Relaxed crystal structures

Sr2(CN2)F2 (P-3m1), relaxed in r2SCAN:
{"group": "P-3m1", "cell": {"a": 4.032, "c": 8.355}, "sites": [["Sr", "2d", "1/3", "2/3", 0.2963], ["C", "1a", 0, 0, 0], ["N", "2c", 0, 0, 0.1472], ["F", "2d", "1/3", "2/3", 0.5962]]}

Y(NO3)3 (P21/c), relaxed in r2SCAN:
{"group": "P2_1/c", "cell": {"a": 11.085, "b": 6.143, "c": 9.741, "beta": 91.93}, "sites": [["Y", "4e", 0.2353, 0.1895, 0.2083], ["N", "4e", 0.009, 0.102, 0.6765], ["N", "4e", 0.2852, 0.7408, 0.1899], ["N", "4e", 0.3778, 0.2157, 0.9627], ["O", "4e", 0.0494, 0.2226, 0.585], ["O", "4e", 0.0771, 0.0632, 0.7799], ["O", "4e", 0.0941, 0.526, 0.8351], ["O", "4e", 0.2206, 0.6655, 0.5994], ["O", "4e", 0.2616, 0.2352, 0.9527], ["O", "4e", 0.3075, 0.5433, 0.1821], ["O", "4e", 0.3281, 0.6477, 0.7872], ["O", "4e", 0.4216, 0.1664, 0.0774], ["O", "4e", 0.4359, 0.252, 0.3601]]}

BeAl2SiN4 (I-4), relaxed in r2SCAN:
{"group": "I-4", "cell": {"a": 4.225, "c": 8.387}, "sites": [["Al", "2a", 0, 0, 0], ["Si", "2b", 0, 0, 0.5], ["Al", "2c", 0, 0.5, 0.25], ["Be", "2d", 0, 0.5, 0.75], ["N", "8g", 0.2714, 0.2549, 0.1234]]}
